Relaxed point defects in BaGe2O5 (Cmce)

Each is one defect in a periodic cell, named by the atoms that it adds and removes. Nearby atoms may have rearranged, and its site needn't be the most stable one. Unless it was free, the lattice is the bulk crystal's, which may come from another functional.

Ti in place of one Ba atom (Ba11Ge24O60Ti, charge +1, atomic moments summing to 0.9 μB), loosely relaxed in r2SCAN:
96
Lattice="-8.319 -4.937 0 8.319 -4.937 0 0 0 14.3591" pbc="T T T"
Ba -2.774 -3.315 1.018
Ba 2.757 -3.349 1.028
O -1.498 -5.739 1.238
O -4.169 -5.885 1.297
O 4.112 -5.78 1.284
O -2.765 -8.197 1.382
O 1.327 -6.018 1.395
O -7.134 -5.492 1.383
O 0.013 -3.281 1.432
O -1.354 -0.949 1.375
O 2.603 -8.194 1.482
Ge -5.517 -4.986 2.015
Ge -0.048 -5.013 2.005
Ge 5.574 -4.941 1.991
Ti 0.457 -8.351 2.259
Ge -2.704 -6.648 2.488
Ge 2.863 -6.586 2.542
Ge 0.007 -1.701 2.57
O -1.055 -7.351 3.263
O -2.672 -5.001 3.335
O 2.779 -4.965 3.367
O 1.551 -2.33 3.379
O 0.012 -9.849 3.451
O -4.071 -2.417 3.472
O 1.443 -7.393 3.628
O -3.974 -7.336 3.655
O 5.596 -4.95 3.743
O -1.252 -2.382 3.705
O -5.452 -4.937 3.761
O 0.064 -4.947 3.757
Ge -5.475 -6.619 4.537
Ge 0.015 -6.56 4.631
Ge -2.753 -1.677 4.553
Ge -2.812 -4.972 5.073
Ge 2.773 -4.96 5.112
Ge -0.031 -0.026 5.231
O -0.03 -8.175 5.734
O -1.392 -5.891 5.744
O -2.785 -3.278 5.681
O 2.755 -3.256 5.675
O -4.214 -5.806 5.838
O 1.352 -5.825 5.828
O 4.184 -5.849 5.779
O 1.409 -0.917 5.785
O 6.853 -5.796 5.883
Ba -5.534 -3.321 6.129
Ba -0.02 -3.315 6.095
Ba 5.502 -3.321 6.139
Ba -5.564 -6.56 8.371
Ba -0.016 -6.559 8.41
Ba 5.527 -6.558 8.374
O -1.445 -8.987 8.489
O 1.411 -9.002 8.474
O -1.366 -4.058 8.476
O 4.175 -4.051 8.483
O -4.214 -4.04 8.497
O 1.332 -4.044 8.492
O -2.795 -6.612 8.591
O 2.76 -6.613 8.591
O -0.016 -1.676 8.583
Ge -0.019 -9.844 9.183
Ge -2.79 -4.908 9.188
Ge 2.753 -4.909 9.191
Ge -2.795 -8.186 9.777
Ge 2.753 -8.189 9.776
Ge -0.02 -3.234 9.772
O -5.552 -4.92 10.559
O -0.028 -4.888 10.565
O 5.496 -4.917 10.555
O -1.404 -7.457 10.741
O 1.343 -7.46 10.714
O -1.431 -2.503 10.721
O 4.126 -2.518 10.743
O -4.194 -2.519 10.774
O 1.362 -2.506 10.763
O -0.025 -9.853 10.919
O -2.79 -4.911 10.932
O 2.732 -4.913 10.934
Ge -2.789 -3.252 11.742
Ge 2.748 -3.254 11.746
Ge -0.022 -8.201 11.759
Ge -5.547 -4.924 12.307
Ge -0.019 -4.894 12.31
Ge 5.509 -4.923 12.302
O -0.015 -6.597 12.869
O -2.802 -1.683 12.912
O 2.76 -1.684 12.923
O -1.38 -9.007 12.97
O 1.346 -8.989 12.963
O -4.128 -4.067 13.021
O 4.088 -4.06 13
O -1.438 -4.019 12.995
O 1.406 -4.047 13.022
Ba -2.723 -6.605 13.191
Ba 2.692 -6.601 13.18
Ba -0.02 -1.536 13.206

Ti in place of one Ba atom (Ba11Ge24O60Ti, charge +2), loosely relaxed in HSE06:
96
Lattice="-8.319 -4.937 0 8.319 -4.937 0 0 0 14.3591" pbc="T T T"
Ba 2.754 -3.417 0.916
Ba -2.851 -3.379 0.973
O -1.553 -5.743 1.227
O -4.251 -5.922 1.34
O 4.085 -5.791 1.266
O -7.281 -5.259 1.329
O -2.786 -8.215 1.4
O -1.436 -1.039 1.377
O 1.201 -6.196 1.486
O 0.026 -3.313 1.465
O 2.532 -8.258 1.656
Ge -0.108 -5.043 2.033
Ge 5.552 -4.957 1.988
Ge -5.658 -5.197 2.147
Ti 0.593 -8.214 2.324
Ge -2.759 -6.637 2.447
Ge -0.017 -1.631 2.478
Ge 2.942 -6.615 2.557
O 1.792 -1.964 3.038
O -0.903 -7.323 3.164
O -2.592 -5.019 3.327
O 2.777 -4.99 3.333
O 0.078 -9.734 3.421
O -3.949 -2.385 3.428
O 1.51 -7.416 3.721
O -3.892 -7.308 3.724
O 5.648 -4.938 3.729
O -5.311 -4.865 3.838
O 0.106 -4.947 3.772
O -1.064 -2.267 3.798
Ge -5.393 -6.556 4.578
Ge -2.689 -1.647 4.563
Ge 0.033 -6.535 4.68
Ge -2.798 -4.965 5.054
Ge 2.781 -4.955 5.078
Ge 8.29 -4.95 5.198
O -2.744 -3.268 5.643
O 2.708 -3.236 5.576
O -0.03 -8.168 5.724
O -1.391 -5.898 5.728
O 4.19 -5.833 5.739
O 1.403 -0.944 5.702
O 1.377 -5.806 5.828
O -4.171 -5.793 5.881
O 6.858 -5.745 5.89
Ba -5.509 -3.315 6.196
Ba -0.025 -3.31 6.19
Ba 5.506 -3.319 6.195
Ba -5.572 -6.562 8.44
Ba 5.521 -6.562 8.427
O -1.456 -8.993 8.512
O 1.401 -9.018 8.484
Ba -0.028 -6.567 8.463
O -1.38 -4.066 8.495
O 4.159 -4.06 8.489
O -4.222 -4.049 8.518
O 1.322 -4.05 8.509
O -2.804 -6.62 8.608
O 2.751 -6.622 8.602
O -0.026 -1.683 8.595
Ge -0.029 -9.852 9.182
Ge -2.799 -4.917 9.191
Ge 2.742 -4.918 9.183
Ge -2.804 -8.196 9.786
Ge 2.74 -8.205 9.785
Ge -0.036 -3.244 9.783
O -5.566 -4.926 10.571
O -0.043 -4.89 10.573
O 5.477 -4.921 10.558
O 1.327 -7.481 10.71
O -1.443 -2.518 10.727
O 4.109 -2.535 10.737
O -1.421 -7.474 10.75
O -4.21 -2.536 10.775
O 1.344 -2.52 10.765
O -2.804 -4.917 10.927
O 2.716 -4.916 10.919
O 8.277 -4.922 10.91
Ge -2.806 -3.268 11.736
Ge 2.732 -3.268 11.731
Ge -0.038 -8.22 11.762
Ge -5.569 -4.941 12.312
Ge -0.045 -4.908 12.311
Ge 5.495 -4.939 12.297
O 1.33 -8.998 12.943
O -0.033 -6.606 12.856
O -2.827 -1.696 12.897
O 2.736 -1.701 12.914
O -1.403 -9.026 12.958
O -4.152 -4.083 13.009
O 1.385 -4.07 13.006
O 4.07 -4.077 12.975
O -1.46 -4.032 12.985
Ba -2.737 -6.624 13.146
Ba 2.67 -6.624 13.091
Ba -0.052 -1.539 13.149

Ti in place of one Ba atom (Ba11Ge24O60Ti, charge +1, atomic moments summing to 0.9 μB), loosely relaxed in HSE06:
96
Lattice="-8.319 -4.937 0 8.319 -4.937 0 0 0 14.3591" pbc="T T T"
Ba -2.766 -3.322 1.015
Ba 2.768 -3.349 1.03
O -4.169 -5.883 1.305
O 4.116 -5.784 1.296
O -1.498 -5.743 1.252
O -2.761 -8.204 1.397
O 1.325 -6.02 1.408
O -7.132 -5.494 1.393
O 0.017 -3.289 1.439
O -1.355 -0.953 1.382
O 2.6 -8.202 1.502
Ge -5.519 -4.994 2.012
Ge -0.049 -5.016 2.004
Ge 5.576 -4.947 1.991
Ti 0.451 -8.35 2.28
Ge -2.704 -6.651 2.492
Ge 2.866 -6.586 2.545
Ge 0.004 -1.701 2.567
O -1.059 -7.35 3.273
O -2.677 -5.011 3.341
O 2.776 -4.975 3.373
O 1.541 -2.326 3.384
O 0.011 -9.855 3.454
O 4.246 -7.35 3.474
O 1.443 -7.388 3.628
O -3.98 -7.333 3.651
O 5.592 -4.959 3.738
O -1.255 -2.375 3.7
O 0.06 -4.958 3.751
O -5.458 -4.944 3.753
Ge -5.476 -6.619 4.529
Ge -2.754 -1.678 4.549
Ge 0.012 -6.56 4.632
Ge -2.81 -4.976 5.073
Ge 2.774 -4.963 5.112
Ge -0.029 -0.029 5.23
O -0.025 -8.182 5.722
O -1.394 -5.892 5.735
O -2.785 -3.283 5.67
O 2.757 -3.26 5.663
O 4.182 -5.851 5.77
O -4.212 -5.81 5.822
O 1.353 -5.826 5.813
O 1.409 -0.917 5.773
O 6.856 -5.796 5.867
Ba -5.53 -3.335 6.138
Ba -0.024 -3.316 6.1
Ba 5.507 -3.329 6.146
Ba -5.567 -6.55 8.398
Ba -0.019 -6.561 8.434
Ba 5.533 -6.554 8.4
O -1.445 -8.988 8.5
O 1.411 -9.001 8.484
O -1.366 -4.058 8.487
O -4.211 -4.038 8.507
O 1.333 -4.043 8.502
O 4.173 -4.048 8.493
O -2.797 -6.605 8.602
O 2.761 -6.605 8.602
O -0.014 -1.67 8.593
Ge -0.018 -9.84 9.182
Ge -2.789 -4.903 9.19
Ge 2.753 -4.904 9.191
Ge -2.793 -8.184 9.78
Ge 2.753 -8.189 9.779
Ge -0.02 -3.231 9.775
O -5.551 -4.91 10.565
O -0.026 -4.878 10.569
O 5.497 -4.908 10.559
O -1.404 -7.462 10.74
O 1.344 -7.466 10.713
O -1.429 -2.509 10.72
O 4.127 -2.524 10.741
O -4.193 -2.524 10.771
O 1.363 -2.512 10.761
O -0.024 -9.845 10.912
O -2.789 -4.902 10.927
O 2.734 -4.903 10.927
Ge -2.789 -3.251 11.736
Ge 2.75 -3.252 11.741
Ge -0.021 -8.202 11.755
Ge -5.546 -4.919 12.305
Ge -0.019 -4.889 12.307
Ge 5.511 -4.918 12.299
O -0.016 -6.589 12.854
O -2.804 -1.676 12.899
O 2.758 -1.677 12.91
O -1.382 -9.004 12.959
O 1.348 -8.988 12.951
O -4.13 -4.063 13.01
O 4.089 -4.06 12.988
O -1.437 -4.017 12.984
O 1.405 -4.044 13.011
Ba -2.724 -6.603 13.176
Ba 2.687 -6.601 13.154
Ba -0.024 -1.522 13.181

Ti in place of one Ba atom (Ba11Ge24O60Ti, atomic moments summing to 1.8 μB), loosely relaxed in HSE06:
96
Lattice="-8.319 -4.937 0 8.319 -4.937 0 0 0 14.3591" pbc="T T T"
Ba -2.786 -3.316 1.084
Ba 2.76 -3.33 1.095
O -4.17 -5.857 1.328
O 4.115 -5.786 1.317
O -1.494 -5.742 1.27
O -2.776 -8.196 1.404
O 1.367 -5.934 1.372
O -7.083 -5.632 1.355
O 0.009 -3.281 1.438
O -1.36 -0.943 1.367
O 2.653 -8.192 1.461
Ge -5.551 -4.971 2.019
Ge -0.036 -5.006 1.999
Ge 5.574 -4.944 1.997
Ti 0.371 -8.348 2.106
Ge -2.71 -6.643 2.527
Ge 2.819 -6.598 2.575
Ge 0 -1.695 2.584
O -1.149 -7.35 3.34
O -2.706 -4.998 3.366
O 2.792 -4.963 3.39
O 4.225 -7.35 3.502
O 1.493 -2.37 3.462
O 0.005 -0.035 3.451
O 1.46 -7.37 3.645
O -4.021 -7.34 3.644
O 0.05 -4.963 3.745
O 5.584 -4.963 3.744
O -1.301 -2.411 3.663
O -5.483 -4.96 3.761
Ge -2.755 -1.684 4.546
Ge 2.828 -1.69 4.541
Ge 0.027 -6.589 4.592
Ge -2.793 -4.977 5.098
Ge 2.776 -4.967 5.126
Ge -0.007 -0.04 5.202
O -0.014 -8.198 5.725
O -2.778 -3.283 5.695
O 2.772 -3.266 5.695
O -1.372 -5.884 5.753
O -4.202 -5.813 5.832
O 1.348 -5.813 5.828
O 4.193 -5.846 5.791
O 1.424 -0.917 5.809
O -1.445 -0.876 5.858
Ba -0.01 -3.322 6.041
Ba -5.537 -3.327 6.062
Ba 5.528 -3.329 6.079
Ba -5.558 -6.552 8.361
Ba -0.012 -6.551 8.39
Ba 5.532 -6.557 8.364
O -1.442 -8.985 8.497
O 1.414 -8.995 8.484
O -1.362 -4.055 8.487
O -4.209 -4.037 8.505
O 1.337 -4.039 8.502
O 4.18 -4.047 8.492
O -2.79 -6.602 8.601
O 2.764 -6.601 8.602
O -0.012 -1.667 8.593
Ge -0.013 -9.837 9.179
Ge -2.785 -4.899 9.189
Ge 2.758 -4.899 9.19
Ge -2.792 -8.181 9.775
Ge 2.758 -8.183 9.774
Ge -0.015 -3.228 9.771
O -5.549 -4.908 10.558
O -0.022 -4.878 10.564
O 5.503 -4.906 10.556
O -1.399 -7.46 10.731
O 1.347 -7.463 10.707
O -1.427 -2.51 10.717
O 4.131 -2.523 10.738
O -4.188 -2.522 10.766
O 1.368 -2.51 10.755
O -0.022 -9.844 10.91
O -2.786 -4.903 10.926
O 2.739 -4.902 10.927
Ge -0.018 -8.197 11.747
Ge -2.787 -3.25 11.737
Ge 2.753 -3.25 11.74
Ge -5.541 -4.917 12.299
Ge -0.016 -4.884 12.303
Ge 5.511 -4.916 12.296
O -0.014 -6.585 12.849
O 1.351 -8.987 12.943
O -2.801 -1.673 12.895
O 2.766 -1.674 12.901
O -1.38 -9 12.952
O -4.126 -4.061 13.002
O 4.092 -4.055 12.987
O -1.435 -4.016 12.983
O 1.407 -4.038 13.004
Ba -2.719 -6.601 13.226
Ba 2.69 -6.598 13.216
Ba -0.017 -1.524 13.229
